Relaxed point defects in Ti3Sn2O10 (Cmm2)

Each is one defect in a periodic cell, named by the atoms that it adds and removes. Nearby atoms may have rearranged, and its site needn't be the most stable one. Unless it was free, the lattice is the bulk crystal's, which may come from another functional.

Bi in place of one Sn atom (BiO80Sn15Ti24, charge +1), loosely relaxed in r2SCAN:
120
Lattice="6.5914 -6.5968 0 -6.5914 -6.5968 0 0 0 -15.2957" pbc="T T T"
O -1.972 -6.597 -15.289
Ti 0.001 -6.597 -15.289
O 1.972 -6.596 -15.289
Ti -6.59 -6.595 -15.23
O 0 -11.909 -13.854
Ti -0.001 -9.873 -13.882
O -3.298 -8.609 -13.862
O 3.298 -8.609 -13.862
O 0 -7.883 -13.86
Ti -3.303 -6.596 -13.877
Ti 3.305 -6.597 -13.878
O 0 -5.311 -13.86
O -3.298 -4.584 -13.862
O 3.299 -4.584 -13.862
Ti -0.001 -3.319 -13.883
O 0 -1.284 -13.853
O -1.318 -9.895 -12.43
O 1.319 -9.896 -12.43
O -4.618 -6.596 -12.425
O -1.973 -6.596 -12.432
Ti 0.002 -6.596 -12.357
O 1.972 -6.596 -12.432
O 4.618 -6.596 -12.425
Ti -3.296 -3.298 -12.36
O -1.318 -3.298 -12.431
O 1.319 -3.298 -12.431
Ti 3.296 -3.298 -12.361
Ti 0 -0.002 -12.343
Sn 0 -9.89 -10.862
Sn -3.287 -6.597 -10.863
Sn 3.287 -6.597 -10.864
Sn 0 -3.302 -10.863
O 0 -11.954 -10.846
O -3.294 -8.657 -10.847
O 3.294 -8.657 -10.847
O 0 -7.832 -10.846
O 0 -5.36 -10.847
O -3.294 -4.537 -10.847
O 3.294 -4.537 -10.847
O 0 -1.24 -10.848
Ti 0 -13.189 -9.337
O -1.339 -9.895 -9.312
O 1.339 -9.896 -9.312
O -4.642 -6.597 -9.321
O -1.953 -6.597 -9.309
Ti 0 -6.596 -9.319
O 1.954 -6.596 -9.309
O 4.642 -6.597 -9.322
Ti -3.296 -3.3 -9.309
O -1.338 -3.298 -9.312
O 1.339 -3.298 -9.312
Ti 3.296 -3.3 -9.311
O 0 -11.954 -7.794
Sn 0 -9.893 -7.762
O -3.298 -8.654 -7.784
O 3.298 -8.655 -7.784
O 0 -7.834 -7.783
Sn -3.309 -6.595 -7.771
Sn 3.308 -6.596 -7.771
O 0 -5.361 -7.782
O -3.297 -4.538 -7.786
O 3.298 -4.538 -7.785
Sn 0 -3.305 -7.762
O 0 -1.242 -7.79
Ti -3.294 -9.89 -6.258
Ti 3.297 -9.89 -6.256
Ti -0.002 -6.601 -6.286
Ti -0.001 -0.007 -6.328
O -1.318 -9.894 -6.19
O 1.317 -9.894 -6.19
O -4.619 -6.597 -6.191
O -1.971 -6.597 -6.201
O 1.972 -6.597 -6.201
O 4.618 -6.597 -6.19
O -1.318 -3.299 -6.19
O 1.318 -3.299 -6.19
O 0 -11.862 -4.829
O -3.29 -8.573 -4.805
O 3.289 -8.575 -4.805
O 0 -7.911 -4.803
Ti -3.261 -6.591 -4.77
Ti 3.257 -6.589 -4.771
O 0 -5.283 -4.802
O -3.289 -4.621 -4.803
O 3.29 -4.621 -4.803
O 0 -1.33 -4.832
Ti 0.003 -9.853 -4.744
Ti 0.003 -3.35 -4.744
Sn -3.295 -9.894 -3.199
O -1.257 -9.906 -3.236
O 1.258 -9.907 -3.237
O -4.521 -6.597 -3.226
O -2.034 -6.597 -3.243
Sn 0 -6.598 -3.2
O 2.033 -6.596 -3.243
O 4.52 -6.599 -3.226
Bi 6.59 -6.596 -3.207
Sn -3.295 -3.297 -3.198
O -1.257 -3.286 -3.238
O 1.258 -3.287 -3.237
Sn 0.001 -9.871 -1.603
O -3.285 -8.633 -1.561
O 3.285 -8.633 -1.561
O 0 -7.848 -1.563
Sn -3.263 -6.596 -1.587
Sn 3.262 -6.596 -1.588
O 0 -5.346 -1.563
O -3.284 -4.56 -1.561
O 3.285 -4.56 -1.561
Sn 0 -3.322 -1.603
O 0 -11.919 -1.535
O 0.001 -1.275 -1.536
O -1.312 -9.896 -0.009
O 1.313 -9.897 -0.008
O -4.609 -6.596 -0.01
O 4.608 -6.597 -0.01
Ti -3.296 -3.298 0
O -1.312 -3.296 -0.009
O 1.312 -3.296 -0.009
Ti 3.295 -3.298 0

Bi in place of one Sn atom (BiO80Sn15Ti24, charge -1), loosely relaxed in r2SCAN:
120
Lattice="6.5914 -6.5968 0 -6.5914 -6.5968 0 0 0 -15.2957" pbc="T T T"
O -1.32 -9.867 -15.281
O 1.32 -9.867 -15.281
O -1.963 -6.597 -15.275
Ti 0 -6.596 -15.253
O 1.964 -6.597 -15.274
Ti -3.296 -3.299 -15.284
O -1.32 -3.323 -15.282
O 1.32 -3.323 -15.282
Ti 3.296 -3.299 -15.284
Ti 0 -9.927 -13.87
O -3.31 -8.61 -13.854
O 3.31 -8.61 -13.854
Ti -3.321 -6.597 -13.873
Ti 3.322 -6.597 -13.874
O -3.31 -4.584 -13.854
O 3.311 -4.584 -13.854
Ti 0 -3.267 -13.871
O 0 -11.889 -13.786
O 0 -7.878 -13.844
O 0 -5.314 -13.845
O 0.001 -1.305 -13.785
O -1.325 -9.877 -12.421
O 1.325 -9.877 -12.421
O -4.607 -6.597 -12.423
O -1.974 -6.597 -12.426
Ti 0.001 -6.597 -12.356
O 1.974 -6.596 -12.426
O 4.608 -6.596 -12.422
Ti -3.296 -3.298 -12.352
O -1.325 -3.316 -12.422
O 1.325 -3.316 -12.422
Ti 3.296 -3.298 -12.352
Ti 0 -0.001 -12.371
Sn 0 -9.893 -10.863
Sn -3.284 -6.597 -10.863
Sn 3.285 -6.597 -10.863
Sn 0 -3.3 -10.864
O 0.001 -11.946 -10.848
O -3.3 -8.656 -10.849
O 3.301 -8.656 -10.849
O 0 -7.836 -10.845
O 0 -5.357 -10.845
O -3.3 -4.538 -10.848
O 3.301 -4.538 -10.848
O 0 -1.247 -10.849
O -1.344 -9.879 -9.32
O 1.344 -9.879 -9.321
O -4.625 -6.597 -9.323
O -1.951 -6.597 -9.318
Ti 0 -6.596 -9.307
O 1.951 -6.597 -9.318
O 4.625 -6.597 -9.323
Ti -3.295 -3.3 -9.305
O -1.343 -3.314 -9.32
O 1.344 -3.314 -9.321
Ti 3.296 -3.3 -9.306
Ti 0 0.001 -9.332
O 0 -11.942 -7.855
O 0 -1.252 -7.853
Sn 0 -9.897 -7.772
O -3.309 -8.656 -7.796
O 3.308 -8.656 -7.796
O 0 -7.836 -7.803
Sn -3.285 -6.596 -7.77
Sn 3.286 -6.596 -7.77
O 0 -5.357 -7.803
O -3.308 -4.538 -7.798
O 3.308 -4.538 -7.797
Sn 0 -3.297 -7.772
Ti -3.295 -9.891 -6.261
Ti 3.297 -9.89 -6.259
Ti -0.001 -6.598 -6.266
Ti -0.001 -0.002 -6.308
O -1.332 -9.851 -6.217
O 1.33 -9.852 -6.216
O -4.591 -6.598 -6.205
O -1.95 -6.598 -6.218
O 1.951 -6.598 -6.217
O 4.591 -6.598 -6.205
O -1.332 -3.338 -6.215
O 1.331 -3.338 -6.215
O 0 -11.805 -5.033
O 0 -1.383 -5.024
Ti 0.001 -9.883 -4.769
O -3.283 -8.586 -4.807
O 3.282 -8.586 -4.808
O 0 -7.924 -4.812
Ti -3.293 -6.595 -4.757
Ti 3.292 -6.593 -4.757
O 0 -5.267 -4.814
O -3.284 -4.612 -4.807
O 3.284 -4.612 -4.806
Ti 0.001 -3.309 -4.768
Bi -0.001 -13.184 -3.208
O -1.25 -9.958 -3.231
O 1.251 -9.957 -3.231
O -4.384 -6.602 -3.245
O -1.98 -6.595 -3.233
Sn -0.001 -6.593 -3.203
O 1.979 -6.595 -3.233
O 4.383 -6.604 -3.245
Sn -3.295 -3.299 -3.199
Sn 3.296 -3.299 -3.198
O -1.251 -3.24 -3.231
O 1.251 -3.241 -3.232
Sn -0.001 -9.86 -1.586
O -3.267 -8.639 -1.555
O 3.266 -8.639 -1.555
O 0.001 -7.849 -1.551
Sn -3.214 -6.598 -1.589
Sn 3.214 -6.598 -1.59
O -3.269 -4.556 -1.555
O 3.269 -4.557 -1.555
Sn 0 -3.329 -1.587
O 0 -5.341 -1.549
O 0.001 -11.869 -1.336
O 0.001 -1.319 -1.346
O -4.582 -6.598 -0.007
O 4.582 -6.598 -0.006
Ti 0.001 0 -0.02

Bi in place of one Sn atom (BiO80Sn15Ti24, atomic moments summing to 0.9 μB), loosely relaxed in r2SCAN:
120
Lattice="6.5914 -6.5968 0 -6.5914 -6.5968 0 0 0 -15.2957" pbc="T T T"
O 0.001 -11.91 -13.866
Ti 0 -9.888 -13.907
O -3.303 -8.607 -13.874
O 3.304 -8.606 -13.873
O 0.001 -7.88 -13.869
Ti -3.296 -6.595 -13.893
Ti 3.296 -6.599 -13.893
O 0 -5.309 -13.87
O -3.287 -4.584 -13.871
O 3.289 -4.584 -13.872
Ti 0 -3.296 -13.895
O 0.001 -1.285 -13.871
O -1.329 -9.893 -12.468
O 1.332 -9.893 -12.468
Ti 0 -13.182 -12.385
O -4.614 -6.59 -12.438
O -1.975 -6.603 -12.439
Ti -0.001 -6.604 -12.378
O 1.975 -6.602 -12.441
O 4.617 -6.59 -12.44
Ti -3.286 -3.301 -12.367
O -1.315 -3.295 -12.447
O 1.317 -3.296 -12.447
Ti 3.289 -3.304 -12.374
O 0 -11.962 -10.86
Sn 0.002 -9.892 -10.935
O -3.318 -8.652 -10.866
O 3.316 -8.651 -10.865
O 0.003 -7.823 -10.859
Sn -3.294 -6.592 -10.866
Sn 3.296 -6.593 -10.874
O 0.001 -5.345 -10.866
O -3.273 -4.537 -10.87
O 3.274 -4.538 -10.87
Sn 0 -3.296 -10.878
O 0.001 -1.25 -10.862
O -1.381 -9.897 -9.439
O 1.381 -9.898 -9.436
O -4.637 -6.604 -9.321
O -1.953 -6.586 -9.322
Ti 0.001 -6.556 -9.328
O 1.96 -6.583 -9.321
O 4.633 -6.604 -9.321
Ti -3.275 -3.286 -9.315
O -1.338 -3.297 -9.325
O 1.339 -3.299 -9.326
Ti 3.276 -3.283 -9.324
Ti -0.001 -0.026 -9.34
O 0 -12.052 -7.789
Bi -0.002 -9.893 -7.752
O -3.273 -8.664 -7.792
O 3.273 -8.663 -7.792
O 0.003 -7.736 -7.788
Sn -3.293 -6.601 -7.773
Sn 3.297 -6.603 -7.764
O 0.001 -5.327 -7.789
O -3.317 -4.534 -7.782
O 3.32 -4.536 -7.785
Sn 0 -3.299 -7.768
O 0.001 -1.268 -7.788
O -4.611 -6.605 -6.194
O -1.979 -6.587 -6.192
Ti -0.001 -6.577 -6.234
O 1.979 -6.585 -6.191
O 4.615 -6.605 -6.191
Ti -3.264 -3.326 -6.237
O -1.313 -3.295 -6.187
O 1.316 -3.296 -6.187
Ti 3.266 -3.33 -6.248
Ti -0.001 -0.042 -6.245
O -1.369 -9.891 -6.059
O 1.369 -9.891 -6.06
O 0.001 -11.882 -4.801
O -3.32 -8.566 -4.787
O 3.32 -8.566 -4.787
O 0.001 -7.9 -4.803
O 0.001 -5.263 -4.789
O -3.27 -4.615 -4.794
O 3.271 -4.617 -4.792
O 0.002 -1.327 -4.789
Ti -0.001 -9.909 -4.694
Ti -3.297 -6.622 -4.738
Ti 3.295 -6.615 -4.739
Ti 0 -3.302 -4.726
Sn 0 -13.185 -3.196
O -1.266 -9.892 -3.202
O 1.265 -9.892 -3.202
O -4.558 -6.583 -3.234
O -2.033 -6.602 -3.233
Sn 0 -6.603 -3.194
O 2.034 -6.603 -3.234
O 4.559 -6.584 -3.234
Sn -3.294 -3.299 -3.192
O -1.259 -3.296 -3.231
O 1.26 -3.296 -3.231
Sn 3.294 -3.301 -3.191
O 0.001 -11.931 -1.557
Sn 0.001 -9.892 -1.59
O -3.301 -8.63 -1.561
O 3.303 -8.631 -1.56
O 0.001 -7.855 -1.555
Sn -3.295 -6.594 -1.606
Sn 3.297 -6.594 -1.606
O 0.001 -5.334 -1.564
O -3.288 -4.559 -1.56
O 3.29 -4.561 -1.56
Sn 0.002 -3.296 -1.606
O 0.001 -1.258 -1.565
O -1.319 -9.894 -0.01
O 1.32 -9.894 -0.01
O -4.611 -6.594 -0.013
O -1.979 -6.596 -0.013
Ti 0.001 -6.586 -0.011
O 1.98 -6.596 -0.013
O 4.613 -6.594 -0.013
Ti -3.288 -3.296 -0.005
O -1.312 -3.297 -0.017
O 1.314 -3.297 -0.016
Ti 3.287 -3.295 -0.007
Ti 0 -0.005 -0.014

Bi in place of one Sn atom (BiO80Sn15Ti24, charge +1), relaxed in HSE06:
120
Lattice="6.5914 -6.5968 0 -6.5914 -6.5968 0 0 0 -15.2957" pbc="T T T"
O -1.979 -6.597 -15.288
Ti 0.001 -6.596 -15.29
O 1.979 -6.596 -15.288
Ti -3.296 -3.299 -15.292
Ti 3.295 -3.299 -15.292
Ti -6.589 -6.595 -15.226
O 0 -11.918 -13.856
Ti -0.001 -9.867 -13.884
O -3.297 -8.618 -13.862
O 3.297 -8.618 -13.862
O 0 -7.873 -13.861
Ti -3.302 -6.596 -13.879
Ti 3.306 -6.597 -13.881
O 0 -5.32 -13.861
O -3.297 -4.575 -13.862
O 3.297 -4.575 -13.862
Ti -0.001 -3.326 -13.884
O 0 -1.275 -13.855
O -1.313 -9.895 -12.431
O 1.313 -9.895 -12.431
O -4.614 -6.597 -12.428
O -1.978 -6.597 -12.432
Ti 0.002 -6.596 -12.354
O 1.978 -6.596 -12.432
O 4.614 -6.596 -12.428
Ti -3.296 -3.298 -12.357
O -1.313 -3.299 -12.431
O 1.313 -3.299 -12.431
Ti 3.295 -3.298 -12.358
Ti 0.001 -0.003 -12.341
Sn 0 -9.889 -10.864
Sn -3.29 -6.598 -10.865
Sn 3.29 -6.598 -10.866
Sn 0 -3.303 -10.863
O 0 -11.958 -10.844
O -3.295 -8.662 -10.844
O 3.295 -8.662 -10.844
O 0 -7.827 -10.844
O 0 -5.365 -10.844
O -3.295 -4.533 -10.844
O 3.295 -4.533 -10.844
O 0 -1.234 -10.845
Ti 0 -13.189 -9.337
O -1.334 -9.895 -9.311
O 1.334 -9.895 -9.311
O -4.639 -6.597 -9.32
O -1.958 -6.597 -9.31
Ti 0 -6.596 -9.32
O 1.958 -6.597 -9.31
O 4.639 -6.597 -9.32
Ti -3.296 -3.301 -9.306
O -1.334 -3.298 -9.311
O 1.334 -3.298 -9.311
Ti 3.296 -3.301 -9.308
O 0 -11.959 -7.791
Sn 0 -9.894 -7.759
O -3.297 -8.658 -7.783
O 3.297 -8.658 -7.783
O 0 -7.83 -7.783
Sn -3.307 -6.595 -7.769
Sn 3.307 -6.595 -7.769
O 0 -5.366 -7.783
O -3.297 -4.533 -7.784
O 3.297 -4.533 -7.784
Sn 0 -3.303 -7.759
O 0 -1.236 -7.789
Ti -3.294 -9.888 -6.257
Ti 3.298 -9.888 -6.255
Ti -0.002 -6.602 -6.292
Ti -0.001 -0.007 -6.328
O -1.313 -9.893 -6.191
O 1.313 -9.893 -6.191
O -4.613 -6.596 -6.192
O -1.975 -6.597 -6.202
O 1.974 -6.596 -6.202
O 4.613 -6.596 -6.193
O -1.313 -3.301 -6.191
O 1.313 -3.301 -6.19
O 0 -11.868 -4.822
O -3.29 -8.578 -4.806
O 3.29 -8.579 -4.806
O 0 -7.904 -4.805
Ti -3.256 -6.591 -4.773
Ti 3.253 -6.589 -4.775
O 0 -5.29 -4.804
O -3.29 -4.616 -4.805
O 3.29 -4.616 -4.805
O 0 -1.324 -4.823
Ti 0.002 -9.844 -4.745
Ti 0.002 -3.358 -4.745
Sn -3.295 -9.894 -3.195
O -1.255 -9.899 -3.239
O 1.255 -9.9 -3.239
O -4.522 -6.597 -3.229
O -2.038 -6.597 -3.245
Sn 0 -6.598 -3.195
O 2.038 -6.597 -3.245
O 4.521 -6.598 -3.229
Bi 6.59 -6.596 -3.21
Sn -3.295 -3.297 -3.195
O -1.255 -3.293 -3.24
O 1.255 -3.293 -3.24
Sn 0 -9.872 -1.607
O -3.288 -8.634 -1.561
O 3.288 -8.634 -1.561
O 0 -7.848 -1.564
Sn -3.268 -6.596 -1.589
Sn 3.268 -6.596 -1.59
O 0 -5.346 -1.565
O -3.288 -4.559 -1.562
O 3.288 -4.559 -1.561
Sn 0 -3.321 -1.607
O 0 -11.921 -1.548
O 0 -1.272 -1.549
O -1.305 -9.896 -0.006
O 1.305 -9.896 -0.006
O -4.603 -6.596 -0.004
O 4.603 -6.597 -0.004
O -1.305 -3.297 -0.006
O 1.305 -3.297 -0.006

Bi in place of one Sn atom (BiO80Sn15Ti24, atomic moments summing to 0.9 μB), relaxed in HSE06:
120
Lattice="6.5914 -6.5968 0 -6.5914 -6.5968 0 0 0 -15.2957" pbc="T T T"
O -1.31 -9.882 -15.289
O 1.311 -9.882 -15.289
Ti -6.59 -6.596 -15.274
O -1.972 -6.597 -15.282
Ti 0.001 -6.597 -15.275
O 1.973 -6.597 -15.282
Ti -3.297 -3.299 -15.287
O -1.311 -3.312 -15.289
O 1.311 -3.312 -15.289
Ti 3.295 -3.299 -15.287
Ti -0.001 -9.896 -13.879
O -3.303 -8.618 -13.859
O 3.303 -8.618 -13.859
O 0 -7.873 -13.855
Ti -3.313 -6.596 -13.877
Ti 3.315 -6.597 -13.878
O 0 -5.321 -13.855
O -3.303 -4.575 -13.86
O 3.303 -4.575 -13.859
Ti -0.001 -3.298 -13.879
O 0 -11.913 -13.828
O 0 -1.28 -13.828
O -1.316 -9.889 -12.429
O 1.317 -9.889 -12.428
Ti 3.295 -9.894 -12.353
O -4.606 -6.597 -12.429
O -1.978 -6.597 -12.431
Ti 0.002 -6.597 -12.355
O 1.977 -6.596 -12.43
O 4.607 -6.597 -12.429
O -1.317 -3.305 -12.429
O 1.317 -3.305 -12.428
Ti 3.295 -3.298 -12.354
Ti 0.001 -0.002 -12.359
Sn 0 -9.894 -10.866
Sn -3.288 -6.598 -10.867
Sn 3.288 -6.598 -10.868
Sn 0 -3.299 -10.866
O 0 -11.957 -10.846
O -3.296 -8.662 -10.846
O 3.296 -8.662 -10.846
O 0 -7.829 -10.843
O 0 -5.364 -10.843
O -3.296 -4.532 -10.845
O 3.297 -4.532 -10.845
O 0 -1.236 -10.848
Ti 0 -13.191 -9.327
O -1.336 -9.888 -9.316
O 1.337 -9.888 -9.316
O -4.628 -6.597 -9.322
O -1.957 -6.597 -9.313
Ti 0 -6.595 -9.314
O 1.958 -6.597 -9.313
O 4.628 -6.597 -9.322
Ti -3.296 -3.302 -9.304
O -1.336 -3.305 -9.316
O 1.337 -3.305 -9.316
Ti 3.296 -3.301 -9.305
O 0 -11.956 -7.821
Sn 0 -9.9 -7.763
O -3.301 -8.659 -7.789
O 3.302 -8.659 -7.789
O 0 -7.831 -7.792
Sn -3.298 -6.595 -7.767
Sn 3.298 -6.595 -7.767
O 0 -5.363 -7.793
O -3.301 -4.532 -7.791
O 3.302 -4.532 -7.791
Sn 0 -3.296 -7.763
O 0 -1.238 -7.819
Ti -3.294 -9.887 -6.258
Ti 3.297 -9.887 -6.256
Ti -0.001 -6.602 -6.284
Ti -0.001 -0.004 -6.299
O -1.321 -9.874 -6.203
O 1.321 -9.874 -6.202
O -4.597 -6.596 -6.194
O -1.964 -6.597 -6.209
O 1.964 -6.597 -6.209
O 4.597 -6.596 -6.194
O -1.321 -3.32 -6.203
O 1.321 -3.32 -6.202
O 0 -11.835 -4.932
O 0 -1.358 -4.933
Ti 0.002 -9.863 -4.758
O -3.286 -8.584 -4.806
O 3.286 -8.584 -4.807
O 0 -7.911 -4.811
Ti -3.27 -6.59 -4.768
Ti 3.268 -6.589 -4.768
O 0 -5.281 -4.81
O -3.286 -4.611 -4.805
O 3.286 -4.611 -4.805
Ti 0.002 -3.339 -4.758
Sn -3.295 -9.894 -3.194
O -1.25 -9.925 -3.236
O 1.251 -9.925 -3.236
O -4.448 -6.597 -3.241
O -2.009 -6.597 -3.242
Sn 0 -6.597 -3.199
O 2.008 -6.597 -3.242
O 4.448 -6.597 -3.241
Sn -3.295 -3.297 -3.194
O -1.25 -3.268 -3.236
O 1.251 -3.269 -3.236
Bi -0.001 -0.001 -3.201
Sn 0 -9.866 -1.595
O -3.28 -8.636 -1.559
O 3.28 -8.636 -1.558
O 0 -7.849 -1.558
Sn -3.237 -6.597 -1.589
Sn 3.237 -6.597 -1.589
O 0 -5.345 -1.558
O -3.28 -4.557 -1.559
O 3.281 -4.557 -1.559
Sn 0 -3.327 -1.595
O 0 -11.896 -1.437
O 0 -1.298 -1.436
O -4.588 -6.597 -0.005
O 4.588 -6.597 -0.004

Bi in place of one Sn atom (BiO80Sn15Ti24, charge -1), loosely relaxed in HSE06:
120
Lattice="6.5914 -6.5968 0 -6.5914 -6.5968 0 0 0 -15.2957" pbc="T T T"
O -1.315 -9.869 -15.278
O 1.315 -9.869 -15.278
O -1.969 -6.597 -15.273
O 1.969 -6.597 -15.273
Ti -3.296 -3.299 -15.28
O -1.315 -3.322 -15.279
O 1.315 -3.322 -15.279
Ti 3.296 -3.299 -15.28
Ti 0 -6.596 -15.249
Ti 0 -9.938 -13.874
O -3.308 -8.619 -13.855
O 3.307 -8.619 -13.855
Ti -3.324 -6.597 -13.876
Ti 3.325 -6.597 -13.877
O -3.308 -4.575 -13.855
O 3.308 -4.575 -13.855
Ti 0 -3.257 -13.874
O 0 -11.9 -13.791
O 0 -7.871 -13.845
O 0 -5.321 -13.846
O 0 -1.293 -13.791
O -1.32 -9.881 -12.423
O 1.32 -9.881 -12.423
O -4.602 -6.597 -12.425
O -1.98 -6.597 -12.427
Ti 0.001 -6.597 -12.354
O 1.98 -6.597 -12.427
O 4.602 -6.597 -12.425
O -1.32 -3.313 -12.424
O 1.32 -3.313 -12.424
Ti 0 -0.001 -12.373
Ti -3.296 -3.297 -12.348
Ti 3.296 -3.298 -12.349
Sn 0 -9.894 -10.864
Sn -3.287 -6.598 -10.863
Sn 3.287 -6.598 -10.864
Sn 0 -3.299 -10.864
O 0 -11.952 -10.848
O -3.299 -8.662 -10.846
O 3.299 -8.662 -10.846
O 0 -7.832 -10.843
O 0 -5.361 -10.842
O -3.299 -4.533 -10.845
O 3.299 -4.533 -10.845
O 0 -1.241 -10.849
O -1.34 -9.882 -9.319
O 1.34 -9.881 -9.319
O -4.62 -6.597 -9.322
O -1.956 -6.597 -9.316
Ti 0 -6.596 -9.306
O 1.956 -6.597 -9.316
O 4.621 -6.597 -9.322
Ti -3.296 -3.301 -9.3
O -1.34 -3.312 -9.319
O 1.34 -3.312 -9.319
Ti 3.296 -3.301 -9.301
Ti 0 0.001 -9.329
O 0 -11.948 -7.855
O 0 -1.245 -7.854
Sn 0 -9.9 -7.77
O -3.306 -8.66 -7.795
O 3.306 -8.66 -7.795
O 0 -7.833 -7.804
Sn -3.288 -6.596 -7.767
Sn 3.288 -6.596 -7.767
O 0 -5.36 -7.804
O -3.306 -4.533 -7.795
O 3.306 -4.533 -7.795
Sn 0 -3.294 -7.769
Ti -3.294 -9.889 -6.258
Ti 3.297 -9.889 -6.257
Ti -0.001 -6.598 -6.271
Ti -0.001 -0.002 -6.299
O -1.328 -9.852 -6.215
O 1.328 -9.852 -6.215
O -4.584 -6.597 -6.201
O -1.952 -6.597 -6.219
O 1.952 -6.597 -6.219
O 4.584 -6.597 -6.202
O -1.327 -3.338 -6.214
O 1.328 -3.338 -6.214
O 0 -11.803 -5.041
O 0 -1.386 -5.033
Ti 0.002 -9.877 -4.773
O -3.282 -8.59 -4.807
O 3.282 -8.59 -4.807
O 0 -7.919 -4.817
Ti -3.288 -6.593 -4.757
Ti 3.287 -6.591 -4.757
O 0 -5.273 -4.818
O -3.284 -4.605 -4.806
O 3.284 -4.605 -4.806
Ti 0.002 -3.316 -4.771
O -4.375 -6.601 -3.25
O 4.374 -6.602 -3.25
Bi -0.001 -13.187 -3.211
O -1.246 -9.952 -3.232
O 1.247 -9.952 -3.231
O -1.975 -6.596 -3.236
Sn 0 -6.595 -3.202
O 1.975 -6.596 -3.237
Sn -3.295 -3.299 -3.194
Sn 3.296 -3.299 -3.194
O -1.247 -3.245 -3.232
O 1.248 -3.245 -3.232
Sn 0 -9.856 -1.585
O -3.272 -8.64 -1.556
O 3.272 -8.639 -1.556
O 0 -7.848 -1.551
Sn -3.204 -6.598 -1.592
Sn 3.204 -6.598 -1.592
O 0 -5.344 -1.55
O -3.274 -4.556 -1.556
O 3.274 -4.556 -1.556
Sn 0 -3.335 -1.585
O 0 -11.869 -1.335
O 0 -1.321 -1.343
O -4.572 -6.598 -0.008
O 4.573 -6.598 -0.008
Ti 0.001 0 -0.034
